Relaxed structures from a DFT study of the aqueous cleavage of the Ge-Si bond of GeH3-SiH3 (a cluster model of SiGe) by HF2⁻; 3 further explicit waters

They can include metastable forms and fragments. Learned potentials proposed many of the starting structures.

The reactants' complex (2 F, 1 Ge, 13 H, 3 O and 1 Si atoms, charge -1, singlet), relaxed in B3LYP-D4 in a continuum of water:
20
pbc="F F F"
Ge 1.601 -1.389 -0.606
Si 2.025 -0.635 1.621
F -1.483 1.211 -2.546
F -2.853 -0.344 -1.586
O -1.072 1.598 1.57
O -2.144 -0.919 0.915
O 0.247 2.272 -0.821
H 1.77 -2.921 -0.687
H 2.603 -0.746 -1.588
H 0.177 -1.037 -1.07
H 0.945 -1.074 2.54
H 3.31 -1.21 2.1
H 2.13 0.845 1.669
H -2.167 0.433 -2.07
H -1.437 0.706 1.375
H -0.578 1.84 0.755
H -1.4 -1.537 0.857
H -2.402 -0.751 -0.025
H -0.356 1.866 -1.491
H 1.083 1.791 -0.912

The products' complex (2 F, 1 Ge, 13 H, 3 O and 1 Si atoms, charge -1, singlet), relaxed in B3LYP-D4 in a continuum of water:
20
pbc="F F F"
Ge -1.314 1.865 -1.052
Si -1.348 -1.652 1.288
F 0.727 1.382 -1.067
F -3.179 2.305 -1.044
O 1.869 1.164 1.309
O 2.504 -1.525 0.679
O 1.301 -1.079 -1.844
H -1.577 0.37 -1.258
H -1.014 2.754 -2.264
H -1.082 2.404 0.363
H -1.033 -2.661 2.331
H -2.815 -1.43 1.252
H -0.666 -0.378 1.612
H 2.334 -0.618 1.016
H 1.421 1.292 0.434
H -0.894 -2.15 -0.032
H 2.11 -1.496 -0.221
H 1.054 -0.152 -1.596
H 1.145 1.163 1.953
H 0.458 -1.558 -1.861
